Relaxed structures from a DFT study of La on Sc's site in ScAl7N8 (Cm)

They can include metastable forms and reference structures, such as a clean host or a free molecule. Learned potentials proposed many of the starting structures, and made any amorphous part.

A periodic cell (Al56LaN64Sc7, charge -1, atomic moments summing to 0.5 μB), relaxed in r2SCAN:
128
Lattice="-10.0372 -6.3218 -0.0035 10.0372 -6.3218 0.0035 0.0141 -6.3218 10.9645" pbc="T T T"
N 2.047 -9.514 0.039
N -7.657 -6.325 0.002
Al -5.018 -6.323 0.036
N -3.064 -6.318 0.017
N 2.132 -6.302 0.016
Al 5.064 -6.314 0.042
N 7.039 -6.306 0.022
N 1.998 -3.148 0.03
Al 0.025 -3.206 0.055
Al 2.57 -7.884 0.939
Al -2.448 -4.746 0.941
Al 2.665 -11.062 0.977
Al -2.481 -10.985 0.969
Al -7.398 -7.908 0.967
Al -2.504 -7.894 0.967
Al 7.555 -7.939 0.968
N -5.532 -7.84 1.023
N 4.464 -7.803 1.003
N -5.512 -4.809 1.024
Al 2.566 -4.753 0.958
N 4.457 -4.829 1.008
N -0.568 -4.692 0.99
N -0.638 -10.762 1.066
N -0.659 -7.942 1.082
N -0.633 -1.786 1.064
Al 0.033 -4.731 2.742
Al -4.984 -11.077 2.764
N -3.084 -11.068 2.782
Al 0.029 -10.99 2.772
N 1.948 -11.049 2.755
N -8.087 -7.913 2.753
Al -4.968 -7.888 2.782
N -3.081 -7.883 2.797
Al 0.023 -7.904 2.775
N 1.945 -7.917 2.758
Al 5.057 -7.882 2.765
N 6.957 -7.886 2.782
Al -4.94 -4.756 2.775
N -3.044 -4.754 2.775
N 1.949 -4.724 2.765
Al 0.033 -1.623 2.775
Al 2.512 -12.639 3.648
N -0.62 -9.456 3.601
N -5.641 -6.315 3.551
Al 2.511 -6.322 3.645
N 4.395 -6.321 3.56
N -0.609 -3.174 3.581
Al -2.426 -12.639 3.663
N -0.506 -12.636 3.66
Al -7.453 -9.486 3.664
N -5.542 -9.484 3.676
Al -2.499 -9.475 3.664
Al 2.594 -9.479 3.659
N 4.51 -9.482 3.674
Al 7.549 -9.48 3.66
Al -2.415 -6.321 3.672
N -0.506 -6.312 3.678
Sc 0.016 -15.781 5.505
Al 0.042 -12.65 5.536
Sc -5 -12.645 5.485
N -2.926 -12.646 5.491
N 1.997 -12.642 5.501
Sc 5.022 -12.643 5.487
N -7.952 -9.486 5.486
Al -4.98 -9.487 5.515
N -3.035 -9.489 5.508
Sc 0.03 -9.493 5.494
N 2.096 -9.482 5.486
Al 5.064 -9.479 5.519
N 7.016 -9.473 5.51
N -2.947 -6.321 5.49
Al 0.042 -6.323 5.498
N 1.996 -6.325 5.504
Al 2.563 -14.239 6.43
Al -7.475 -11.053 6.43
Al -2.447 -11.075 6.433
Al 2.56 -11.051 6.436
Al 7.577 -11.073 6.428
Al -2.463 -7.893 6.425
Al 2.569 -7.914 6.431
N -0.579 -7.823 6.429
N -0.579 -4.828 6.415
Al -2.426 -14.207 6.45
N -0.547 -14.125 6.528
N -0.569 -11.153 6.472
N -5.595 -10.974 6.47
N 4.437 -10.968 6.469
N -5.592 -7.996 6.461
N 4.447 -7.993 6.473
Al -4.954 -14.253 8.22
N -3.065 -14.246 8.24
N 1.988 -14.215 8.231
N -8.099 -11.096 8.247
Al 0.029 -11.079 8.238
N 1.946 -11.08 8.248
Al -4.956 -11.035 8.219
N -3.067 -11.034 8.232
Al 5.038 -11.039 8.228
N 6.925 -11.041 8.224
Al -4.995 -7.932 8.224
N -3.098 -7.936 8.228
Al 0.024 -7.895 8.181
N 1.941 -7.875 8.247
Al 0.014 -4.771 8.163
Al 0.065 -14.207 8.36
N -0.721 -6.338 8.826
N -0.672 -12.598 9.002
N -5.638 -9.495 9.02
N 4.383 -9.474 9.019
N -0.551 -15.89 9.117
Al -2.44 -15.82 9.135
Al 2.517 -15.809 9.137
Al -7.355 -12.646 9.113
N -5.468 -12.645 9.107
Al -2.525 -12.635 9.131
N 4.523 -12.644 9.15
Al 7.481 -12.645 9.081
Al -2.426 -9.48 9.141
N -0.503 -9.465 9.15
Al 2.505 -9.479 9.131
Al 2.6 -12.655 9.156
Sc 0.046 -12.735 10.912
La -9.96 -12.581 10.919
N -2.968 -15.777 10.952
Sc 5.036 -15.796 10.958
Al 0.066 -15.629 10.962
N -2.94 -9.493 10.959
Sc 5.026 -9.491 10.954

A periodic cell (Al56LaN64Sc7, charge +1, atomic moments summing to 0.8 μB), relaxed in r2SCAN:
128
Lattice="-10.0372 -6.3218 -0.0035 10.0372 -6.3218 0.0035 0.0141 -6.3218 10.9645" pbc="T T T"
Al 0.043 -9.45 0.049
N 1.993 -9.493 0.026
N -7.767 -6.322 0.015
Al -4.982 -6.322 0.035
N -3.028 -6.322 0.015
Sc 0.006 -6.322 -0.001
Al 5.055 -6.322 0.03
Al 0.043 -3.194 0.049
N 1.993 -3.151 0.026
Al -2.468 -7.91 0.946
Al -2.468 -4.734 0.945
Al 2.622 -11.061 0.975
Al -2.484 -11.028 0.964
N -0.608 -10.9 1.043
N -0.583 -7.979 0.99
Al -7.415 -7.904 0.972
Al 2.565 -7.885 0.95
Al 7.553 -7.938 0.968
N -5.546 -7.829 1.001
N 4.452 -7.808 0.988
N -5.545 -4.815 1.001
Al 2.566 -4.759 0.951
N 4.452 -4.836 0.988
N -0.583 -4.665 0.991
N -0.608 -1.745 1.044
Al 0.035 -7.919 2.747
Al 0.035 -4.725 2.748
Al -4.989 -11.083 2.752
N -3.085 -11.081 2.761
Al 0.042 -11.036 2.77
N 1.951 -11.049 2.76
Al -9.994 -7.93 2.767
N -8.086 -7.917 2.757
Al -4.962 -7.888 2.761
N -3.061 -7.89 2.761
N 1.945 -7.918 2.755
Al 5.048 -7.883 2.756
N 6.952 -7.884 2.765
Al -4.962 -4.755 2.761
N -3.061 -4.754 2.761
N 1.945 -4.726 2.756
N -0.623 -9.476 3.549
N -5.635 -6.322 3.54
N 4.39 -6.322 3.55
N -0.623 -3.168 3.55
Al 2.52 -12.644 3.645
Al -2.506 -9.486 3.64
Al 7.531 -9.48 3.644
N -0.515 -6.322 3.649
Al 2.511 -6.322 3.64
Al -2.432 -12.644 3.658
N -0.512 -12.644 3.664
Al -7.448 -9.487 3.658
N -5.536 -9.485 3.662
Al 2.589 -9.479 3.661
N 4.502 -9.48 3.665
Al -2.43 -6.322 3.654
Sc 0.009 -15.785 5.46
N -2.936 -12.644 5.481
Al 0.043 -12.644 5.515
N 1.994 -12.644 5.501
Sc 5.008 -12.644 5.48
N -7.962 -9.489 5.483
Al -4.983 -9.49 5.504
N -3.032 -9.493 5.49
Sc 0.009 -9.502 5.46
N 2.075 -9.476 5.486
Al 5.054 -9.475 5.507
N 7.005 -9.472 5.493
N -2.954 -6.322 5.475
Al 0.041 -6.322 5.475
N 1.987 -6.322 5.499
Sc 5.032 -6.322 5.477
Al -2.453 -14.208 6.423
Al 2.555 -14.241 6.427
Al -7.468 -11.055 6.418
Al -2.453 -11.079 6.423
Al 7.553 -11.066 6.404
Al 2.555 -11.046 6.427
Al -2.484 -7.899 6.4
Al 2.569 -7.911 6.422
N -0.594 -7.82 6.413
N -0.594 -4.824 6.412
N -0.569 -14.131 6.477
N -0.569 -11.156 6.476
N -5.592 -10.976 6.471
N 4.433 -10.963 6.461
N -5.605 -8.002 6.457
N 4.445 -7.989 6.474
Al -9.984 -11.006 8.12
Al 0.053 -7.96 8.124
Al -4.951 -14.247 8.219
N -3.051 -14.241 8.235
Al 0.044 -14.198 8.233
N 1.952 -14.215 8.246
N -8.099 -11.096 8.248
Al 0.044 -11.089 8.233
N 1.952 -11.073 8.246
Al -4.951 -11.041 8.219
N -3.051 -11.047 8.236
Al 5.028 -11.023 8.215
N 6.929 -11.019 8.213
Al -5.009 -7.943 8.211
N -3.108 -7.946 8.209
N 1.938 -7.869 8.252
N -0.769 -6.322 8.654
N -0.613 -12.644 9.033
Al 7.378 -12.644 9.047
N -5.644 -9.499 9.023
N 4.393 -9.466 9.026
Al -2.431 -15.805 9.134
N -0.505 -15.827 9.148
Al 2.519 -15.81 9.133
Al -7.354 -12.643 9.119
N -5.475 -12.644 9.126
Al -2.498 -12.644 9.127
Al 2.598 -12.644 9.142
N 4.528 -12.644 9.138
Al -2.431 -9.483 9.134
N -0.504 -9.46 9.149
Al 2.519 -9.478 9.133
La 0.012 -6.323 10.753
N -2.929 -15.801 10.955
N 2.095 -12.644 10.963
N 7.062 -12.644 10.952
Sc -4.994 -9.478 10.952
N -2.929 -9.486 10.955
Sc 5.044 -9.488 10.955

A periodic cell (Al28LaN32Sc3, charge -1, atomic moments summing to 0.5 μB), relaxed in r2SCAN:
64
Lattice="-5.0116 6.3218 5.4805 5.0116 6.3218 -5.4805 -5.0257 6.3218 -5.484" pbc="T T T"
Al -0.015 11.05 -8.215
N -0.649 9.472 -7.426
Al -2.527 9.492 -7.332
Al -2.444 12.664 -7.312
N -0.532 12.665 -7.308
Al -0.096 6.34 -5.485
N 1.933 6.341 -5.498
Al -5.011 9.451 -5.474
N -3.03 9.498 -5.477
Sc 0.007 9.502 -5.517
N 2.053 9.517 -5.516
N -2.95 12.662 -5.491
N -3.029 15.826 -5.476
Al -5.01 15.879 -5.476
Al -2.462 11.095 -4.562
N -0.583 11.161 -4.554
Al -2.461 14.229 -4.563
Al -2.38 7.94 -4.544
N -0.51 7.87 -4.474
Al 2.488 7.931 -4.54
N -5.611 10.99 -4.544
N -5.61 14.339 -4.544
N -5.726 8.102 -4.407
N -5.724 17.233 -4.409
N -3.102 4.757 -2.768
N -3.103 7.924 -2.767
Al -4.981 11.041 -2.798
N -3.097 11.035 -2.768
Al -0.004 11.08 -2.787
Al -4.98 14.284 -2.798
N -3.096 14.292 -2.768
Al 0.035 4.78 -2.718
N 1.92 4.778 -2.699
Al 0.034 7.9 -2.719
N 1.918 7.904 -2.7
Al -5.027 7.957 -2.736
N -0.764 12.664 -2.183
N -0.656 6.34 -1.955
Al -2.451 3.19 -1.854
Al -2.532 6.34 -1.869
Al -7.541 9.511 -1.852
N -5.661 9.533 -1.943
Al -2.453 9.492 -1.854
N -0.55 9.486 -1.852
Al -7.341 12.664 -1.906
N -5.458 12.663 -1.931
Al -2.592 12.663 -1.893
N -0.547 3.194 -1.85
La -9.864 12.674 -0.151
Al -4.983 6.341 0.008
N -3.037 6.341 -0.009
Sc 0.004 6.342 -0.03
Sc -5.002 9.5 -0.036
N -2.955 9.489 -0.034
N -7.521 12.662 -0.039
Al -2.463 4.744 0.915
N -5.593 7.842 0.927
Al -2.461 7.938 0.913
Al -7.388 11.062 0.936
Al -2.524 11.074 0.942
N -5.519 11.132 1.007
N -3.084 4.792 2.74
Al -5.013 7.923 2.693
N -3.083 7.892 2.738

A periodic cell (Al28LaN32Sc3, charge +2, net moment 2 μB), relaxed in HSE06:
64
Lattice="-5.0116 6.3218 5.4805 5.0116 6.3218 -5.4805 -5.0257 6.3218 -5.484" pbc="T T T"
Al 0.014 11.033 -8.173
N -0.649 9.475 -7.387
Al -2.523 9.486 -7.293
Al -2.444 12.644 -7.285
N -0.53 12.643 -7.297
Al -2.522 15.802 -7.291
N 2.047 6.322 -5.464
Sc 0.002 9.477 -5.489
N 2.053 9.489 -5.458
Sc -5.024 12.643 -5.467
N -2.96 12.643 -5.463
N -2.676 6.318 -5.445
Al 0.06 6.325 -5.424
Al -5.003 9.523 -5.416
N -3.051 9.469 -5.44
Al -5.003 15.767 -5.416
N -3.051 15.816 -5.441
N -0.547 7.814 -4.468
Al 2.531 7.946 -4.486
Al -2.411 7.975 -4.451
N -5.624 10.998 -4.476
Al -2.486 11.08 -4.531
N -0.6 11.143 -4.516
Al -2.485 14.209 -4.533
N -5.624 14.289 -4.477
N -5.635 8.069 -4.422
N -5.623 17.233 -4.435
Al 0.052 10.988 -2.807
N -3.081 4.722 -2.695
Al 0.034 4.774 -2.687
N 1.929 4.752 -2.69
Al -4.997 7.933 -2.688
N -3.08 7.92 -2.697
Al 0.035 7.874 -2.685
N 1.929 7.892 -2.686
Al -4.994 11.015 -2.735
N -3.104 11.023 -2.727
Al -4.994 14.275 -2.737
N -3.103 14.265 -2.728
N -0.747 12.64 -2.259
N -0.639 6.323 -1.906
N -5.659 9.493 -1.904
Al -7.345 12.644 -1.899
Al -2.675 12.644 -1.885
N -0.523 3.142 -1.796
Al -2.445 3.154 -1.794
Al -2.52 6.322 -1.813
Al -2.445 9.49 -1.796
N -0.523 9.499 -1.795
N -5.465 12.645 -1.807
Al -4.989 6.325 0.022
N -3.049 6.323 0.037
Sc -5.006 9.496 -0.008
N -2.955 9.48 0.022
Al -2.472 4.738 0.948
Al -2.469 7.908 0.947
N -5.611 7.829 0.961
Al -7.429 10.987 1.03
Al -2.471 11.022 0.992
N -5.564 11.158 1.012
Al -4.961 7.977 2.667
N -3.076 4.771 2.794
N -3.079 7.871 2.794
La -4.992 6.338 5.343

A periodic cell (Al28LaN32Sc3), relaxed in HSE06:
64
Lattice="-5.0116 6.3218 5.4805 5.0116 6.3218 -5.4805 -5.0257 6.3218 -5.484" pbc="T T T"
Al 0.004 11.005 -8.188
N -0.651 9.446 -7.39
Al -2.532 9.465 -7.311
Al -2.441 12.643 -7.303
N -0.527 12.643 -7.329
N -2.646 6.322 -5.484
N 1.999 6.321 -5.463
N -3.055 9.46 -5.455
Sc 0.015 9.479 -5.494
N 2.056 9.508 -5.492
Sc -5.012 12.644 -5.496
N -2.949 12.643 -5.479
N -3.056 15.827 -5.456
Al -0.006 6.321 -5.445
Al -5.015 9.519 -5.433
Al -5.015 15.768 -5.433
N -0.592 11.136 -4.551
N -0.507 7.842 -4.461
Al -2.378 7.908 -4.517
Al 2.497 7.945 -4.51
N -5.618 11.017 -4.499
Al -2.471 11.069 -4.548
Al -2.471 14.218 -4.548
N -5.619 14.27 -4.499
N -5.693 8.132 -4.409
N -5.693 17.155 -4.409
Al -4.985 11.038 -2.751
Al 0.006 11.077 -2.794
Al -4.984 14.248 -2.751
N -3.086 4.729 -2.738
N 1.93 4.749 -2.683
Al 0.039 4.755 -2.697
N -3.086 7.913 -2.738
Al 0.039 7.888 -2.696
N 1.93 7.893 -2.683
Al -5.007 7.96 -2.708
N -3.094 11.021 -2.746
N -3.093 14.266 -2.746
N -0.731 12.643 -2.129
N -0.645 6.322 -1.928
N -5.663 9.519 -1.909
Al -7.365 12.643 -1.857
N -5.468 12.643 -1.852
Al -2.577 12.643 -1.884
N -0.525 3.142 -1.813
Al -2.441 3.161 -1.829
Al -2.529 6.321 -1.843
Al -7.544 9.5 -1.83
Al -2.442 9.482 -1.828
N -0.526 9.502 -1.813
Al -4.998 6.322 0.005
N -3.053 6.321 0.009
Sc -4.998 9.486 -0.014
N -2.956 9.457 -0.011
La -9.977 12.644 -0.03
Al -2.472 4.743 0.939
N -5.604 7.829 0.929
Al -2.472 7.9 0.94
Al -2.514 11.019 0.97
Al -7.39 11.057 0.963
N -5.518 11.123 1.02
Al -5.006 7.888 2.687
N -3.086 4.773 2.761
N -3.087 7.87 2.761

A periodic cell (Al28LaN32Sc3, charge -1, net moment 1 μB), relaxed in HSE06:
64
Lattice="-5.0116 6.3218 5.4805 5.0116 6.3218 -5.4805 -5.0257 6.3218 -5.484" pbc="T T T"
Al 0.005 11.015 -8.219
N -0.642 9.454 -7.428
N -0.52 12.66 -7.36
Al -2.523 9.473 -7.324
Al -2.434 12.643 -7.314
N -2.647 6.318 -5.473
N 2.015 6.342 -5.469
La -4.966 6.405 -5.525
N -2.997 9.439 -5.46
Sc -0.016 9.483 -5.517
N 2.023 9.527 -5.503
Al -4.992 9.664 -5.492
N -2.904 12.668 -5.489
N -3.046 15.835 -5.45
Al 0.007 6.319 -5.416
Al -5.011 15.767 -5.443
Al -2.472 11.076 -4.574
N -0.586 11.144 -4.557
Al -2.468 14.226 -4.554
N -0.492 7.849 -4.466
Al -2.359 7.903 -4.512
Al 2.509 7.986 -4.518
N -5.604 14.262 -4.524
N -5.657 17.19 -4.453
N -5.686 8.22 -4.428
N -5.697 11.045 -4.411
N -3.103 7.93 -2.75
N -3.103 11.027 -2.759
Al -0.004 11.076 -2.793
Al -4.993 14.24 -2.778
N -3.109 14.258 -2.759
N -3.092 4.734 -2.737
N 1.973 4.752 -2.723
Al 0.04 7.905 -2.704
N 1.936 7.908 -2.687
Al -5.019 8 -2.726
Al -5 11.053 -2.726
Al 0.065 4.757 -2.583
N -0.739 12.632 -2.14
N -0.69 6.381 -1.964
N -0.567 3.071 -1.851
Al -2.545 6.339 -1.851
N -5.658 9.531 -1.872
Al -2.579 12.648 -1.895
Al -2.457 3.152 -1.839
Al -7.538 9.51 -1.818
Al -2.443 9.487 -1.841
N -0.53 9.508 -1.826
Al -7.361 12.644 -1.847
N -5.467 12.657 -1.822
Sc 0.038 6.231 -0.071
Al -5.013 6.331 -0.016
N -3.076 6.333 -0.001
Sc -4.984 9.506 0.02
N -2.94 9.467 -0.02
N -5.598 7.831 0.917
Al -2.448 7.896 0.925
Al -2.483 11.034 0.948
Al -2.51 4.758 0.953
Al -7.376 11.063 0.979
N -5.502 11.131 1.073
Al -5.012 7.869 2.666
N -3.109 4.779 2.785
N -3.082 7.865 2.755

A periodic cell (Al28LaN32Sc3, charge +1, net moment 1 μB), relaxed in HSE06:
64
Lattice="-5.0116 6.3218 5.4805 5.0116 6.3218 -5.4805 -5.0257 6.3218 -5.484" pbc="T T T"
Al 0.022 11.029 -8.186
N -0.641 9.468 -7.392
Al -2.518 9.478 -7.299
Al -2.437 12.643 -7.294
N -0.524 12.643 -7.308
N -2.741 6.321 -5.464
N 2.025 6.321 -5.471
Sc 0.008 9.472 -5.493
N 2.059 9.495 -5.472
Sc -5.017 12.643 -5.478
N -2.955 12.643 -5.473
Al 0.014 6.321 -5.424
Al -4.995 9.512 -5.419
N -3.045 9.462 -5.449
Al -4.995 15.774 -5.419
N -3.045 15.824 -5.449
N -0.526 7.835 -4.46
Al -2.405 7.899 -4.502
Al 2.518 7.943 -4.495
N -5.615 10.999 -4.49
Al -2.484 11.068 -4.547
N -0.598 11.144 -4.533
Al -2.484 14.219 -4.547
N -5.615 14.287 -4.49
N -5.647 8.072 -4.425
N -5.647 17.214 -4.425
Al 0.054 10.989 -2.825
N -3.074 4.727 -2.714
Al 0.039 4.764 -2.696
N 1.933 4.75 -2.685
Al -4.989 7.935 -2.705
N -3.074 7.916 -2.714
Al 0.039 7.879 -2.696
N 1.933 7.893 -2.684
Al -4.996 11.023 -2.743
N -3.1 11.016 -2.741
Al -4.996 14.264 -2.743
N -3.1 14.27 -2.741
N -0.777 12.643 -2.312
N -0.633 6.321 -1.912
N -5.653 9.497 -1.912
Al -2.693 12.643 -1.893
N -0.52 3.137 -1.798
Al -2.441 3.165 -1.813
Al -2.516 6.321 -1.829
Al -7.529 9.487 -1.818
Al -2.441 9.477 -1.813
N -0.52 9.505 -1.798
Al -7.354 12.643 -1.832
N -5.46 12.643 -1.83
La -0.005 12.643 -0.157
Al -4.985 6.321 0.006
N -3.045 6.321 0.026
Sc -5.003 9.493 -0.012
N -2.952 9.47 0.009
Al -2.463 4.739 0.946
N -5.609 7.82 0.948
Al -2.463 7.904 0.946
Al -2.493 11.022 0.985
Al -7.417 11.065 0.978
N -5.537 11.129 1.021
Al -4.958 7.975 2.655
N -3.075 4.773 2.781
N -3.075 7.869 2.781

A periodic cell (Al28LaN32Sc3, charge -2), relaxed in HSE06:
64
Lattice="-5.0116 6.3218 5.4805 5.0116 6.3218 -5.4805 -5.0257 6.3218 -5.484" pbc="T T T"
Al 0.008 11.027 -8.244
N -0.634 9.462 -7.461
N -0.521 12.667 -7.381
Al -2.518 9.468 -7.33
Al -2.434 12.635 -7.324
N -2.647 6.297 -5.461
N 2.033 6.353 -5.475
La -4.962 6.508 -5.548
N -2.899 9.385 -5.458
Sc -0.066 9.47 -5.529
N 1.983 9.538 -5.508
Al -0.016 12.647 -5.516
N -2.884 12.681 -5.499
Al 0.033 6.301 -5.38
Al -5.007 15.778 -5.448
N -3.041 15.831 -5.443
Al -2.49 11.06 -4.607
N -0.589 11.142 -4.566
Al -2.468 14.224 -4.558
N -0.462 7.83 -4.454
Al -2.326 7.871 -4.496
Al 2.508 8.019 -4.519
N -5.608 14.277 -4.53
N -5.617 17.239 -4.496
N -5.693 8.294 -4.425
N -5.761 11.096 -4.336
N 2.012 4.746 -2.754
N -3.112 7.925 -2.752
N -3.114 11.018 -2.771
Al -0.016 11.059 -2.796
Al -5.005 14.231 -2.79
N -3.131 14.238 -2.773
N -3.093 4.728 -2.728
Al 0.049 7.905 -2.694
N 1.945 7.913 -2.683
Al -5.026 8.023 -2.731
Al -5.013 11.06 -2.702
Al 0.088 4.723 -2.446
N -0.753 12.6 -2.153
N -0.708 6.419 -1.958
N -0.619 2.959 -1.887
Al -2.586 12.64 -1.909
Al -2.478 3.127 -1.843
Al -2.548 6.337 -1.846
Al -7.533 9.51 -1.805
N -5.654 9.537 -1.836
Al -2.446 9.479 -1.85
N -0.535 9.503 -1.832
Al -7.355 12.629 -1.836
N -5.462 12.664 -1.785
Al 0.044 3.471 -0.079
Sc 0.046 6.188 -0.084
N -3.099 6.337 -0.003
N -2.927 9.474 -0.024
Sc -4.973 9.516 0.056
N -5.598 7.82 0.897
Al -2.439 7.889 0.918
Al -2.45 11.045 0.93
Al -2.543 4.766 0.964
Al -7.367 11.058 0.998
N -5.491 11.126 1.127
Al -5.02 7.826 2.638
N -3.131 4.771 2.806
N -3.082 7.847 2.752

A periodic cell (Al28LaN32Sc3, charge -4), relaxed in HSE06:
64
Lattice="-5.0116 6.3218 5.4805 5.0116 6.3218 -5.4805 -5.0257 6.3218 -5.484" pbc="T T T"
Al -0.009 11.056 -8.255
N -0.638 9.508 -7.483
Al -2.517 9.471 -7.356
N -0.532 12.674 -7.389
Al -2.44 12.646 -7.345
Al -2.543 15.826 -7.28
N 2.226 6.473 -5.483
N -2.804 9.322 -5.477
Sc -0.1 9.386 -5.537
N 1.969 9.56 -5.485
Al -4.969 9.802 -5.464
Sc -4.949 12.495 -5.473
N -2.853 12.695 -5.516
Al -0.027 12.663 -5.514
N -3.095 15.823 -5.453
Al -2.483 11.037 -4.658
N -0.574 11.112 -4.615
N -5.598 14.293 -4.559
Al -2.435 14.251 -4.582
N -0.426 7.688 -4.483
Al -2.288 7.783 -4.518
Al 2.549 8.066 -4.506
N -5.616 17.262 -4.518
N -5.647 8.336 -4.389
N -5.755 11.12 -4.22
N 1.983 4.755 -2.777
N -3.087 7.9 -2.757
N -3.078 11.017 -2.835
Al -0.027 11.051 -2.837
Al -5.009 14.293 -2.828
N -3.123 14.258 -2.79
N -3.132 4.73 -2.683
Al 0.043 7.849 -2.717
N 1.932 7.912 -2.694
Al -5.01 8.023 -2.709
Al -4.985 11.102 -2.478
Al 0.054 4.699 -2.409
N -0.746 12.601 -2.216
N -0.69 6.404 -1.862
Al -2.447 9.486 -1.871
N -0.536 9.484 -1.887
Al -2.579 12.638 -1.923
Al -7.392 12.661 -1.851
N -5.555 12.834 -1.857
N -0.618 2.932 -1.781
Al -2.481 3.129 -1.815
Al -2.535 6.327 -1.817
N -5.713 9.467 -1.832
La 0 0.24 -0.102
N -3.104 6.328 0.011
N -2.846 9.421 -0.037
Al -0.018 9.469 -0.001
Sc -4.915 9.685 0.022
Al -4.899 12.395 -0.009
N -7.729 12.566 0.002
N -5.583 7.855 0.871
Al -2.433 7.877 0.912
Al -2.475 11.077 0.852
Al -2.53 4.772 0.994
Al -7.436 11.03 1.024
N -5.639 11.052 1.323
Al -5.042 7.863 2.609
N -3.119 7.875 2.728
N -3.155 4.774 2.809

A periodic cell (Al28LaN32Sc3, charge -3, net moment 1 μB), relaxed in HSE06:
64
Lattice="-5.0116 6.3218 5.4805 5.0116 6.3218 -5.4805 -5.0257 6.3218 -5.484" pbc="T T T"
Al 0.006 11.041 -8.244
N -0.633 9.483 -7.472
N -0.525 12.669 -7.385
Al -2.515 9.468 -7.339
Al -2.436 12.641 -7.332
Al -2.54 15.825 -7.287
N 2.108 6.387 -5.476
N -2.844 9.352 -5.465
Sc -0.09 9.427 -5.529
N 1.971 9.543 -5.495
Al -4.981 9.793 -5.513
Sc -4.963 12.504 -5.513
N -2.865 12.692 -5.505
Al -5.021 15.784 -5.465
N -3.066 15.83 -5.447
Al -2.486 11.05 -4.634
N -0.579 11.132 -4.594
Al -2.443 14.243 -4.571
Al -2.305 7.824 -4.506
N -0.442 7.752 -4.471
Al 2.519 8.03 -4.515
N -5.604 14.287 -4.541
N -5.605 17.252 -4.502
N -5.677 8.303 -4.417
N -5.76 11.103 -4.28
N 2.001 4.749 -2.761
N -3.101 7.914 -2.753
N -3.097 11.017 -2.805
Al -0.023 11.059 -2.82
N -3.126 14.248 -2.781
Al -5.007 14.259 -2.806
N -3.107 4.73 -2.701
Al 0.043 7.874 -2.706
N 1.932 7.907 -2.69
Al -5.023 8.017 -2.728
Al -5.005 11.068 -2.597
Al 0.071 4.715 -2.425
N -0.755 12.607 -2.194
N -0.7 6.414 -1.899
N -5.7 9.49 -1.854
Al -2.445 9.486 -1.858
N -0.534 9.497 -1.861
Al -2.584 12.636 -1.923
N -0.621 2.95 -1.834
Al -2.483 3.128 -1.826
Al -2.541 6.335 -1.826
Al -7.372 12.645 -1.844
N -5.506 12.744 -1.821
La 0.034 0.208 -0.095
Al -5.035 6.344 -0.034
N -3.103 6.334 0.007
N -2.875 9.454 -0.024
Sc -4.936 9.632 0.015
N -7.698 12.592 0.011
Al -4.935 12.498 0.05
N -5.583 7.859 0.875
Al -2.438 7.885 0.916
Al -2.442 11.051 0.909
Al -2.54 4.766 0.978
Al -7.401 11.048 1.015
N -5.563 11.11 1.239
Al -5.03 7.854 2.616
N -3.099 7.861 2.743
N -3.146 4.774 2.807

A periodic cell (Al28LaN32Sc3, charge +2), relaxed in HSE06:
64
Lattice="-5.0116 6.3218 5.4805 5.0116 6.3218 -5.4805 -5.0257 6.3218 -5.484" pbc="T T T"
Al 0.037 11.041 -8.162
N -0.644 9.479 -7.403
Al -2.519 9.48 -7.303
Al -2.447 12.643 -7.29
N -0.53 12.643 -7.31
N -3.043 9.456 -5.452
Sc 0.008 9.461 -5.5
N 2.073 9.472 -5.46
Sc -5.033 12.644 -5.464
N -2.97 12.642 -5.474
N -3.042 15.831 -5.452
N -2.846 6.323 -5.421
Al 0.036 6.321 -5.421
Al -4.974 9.507 -5.44
Al -4.974 15.782 -5.439
Al -2.49 11.069 -4.555
N -0.602 11.141 -4.555
Al -2.491 14.216 -4.555
N -0.542 7.822 -4.47
Al -2.422 7.912 -4.482
Al 2.515 7.923 -4.491
N -5.614 10.968 -4.491
N -5.615 14.319 -4.491
N -5.605 8.012 -4.426
N -5.607 17.277 -4.429
Al 0.052 10.99 -2.848
N -3.069 4.724 -2.696
Al 0.035 4.767 -2.701
N 1.932 4.751 -2.691
Al -4.972 7.924 -2.678
N -3.068 7.919 -2.696
Al 0.036 7.874 -2.7
N 1.933 7.892 -2.69
Al -5 11.017 -2.741
N -3.105 11.017 -2.744
Al -5 14.27 -2.742
N -3.105 14.269 -2.745
N -0.758 12.643 -2.314
N -0.623 6.32 -1.905
N -5.654 9.486 -1.921
Al -2.68 12.643 -1.925
N -0.517 3.126 -1.806
Al -2.438 3.155 -1.809
Al -2.504 6.321 -1.82
Al -7.529 9.484 -1.821
Al -2.435 9.488 -1.81
N -0.514 9.515 -1.806
Al -7.382 12.643 -1.841
N -5.488 12.643 -1.806
La -0.062 12.646 -0.271
Al -4.981 6.322 0.002
N -3.038 6.321 0.031
Sc -5.002 9.504 -0.018
N -2.938 9.492 0.018
N -2.966 12.643 -0.006
Al -2.463 4.731 0.944
N -5.614 7.824 0.924
Al -2.464 7.912 0.944
Al -2.496 11.041 0.989
Al -7.438 11.055 0.998
N -5.557 11.142 1.01
Al -4.96 7.975 2.63
N -3.078 4.772 2.78
N -3.079 7.869 2.78
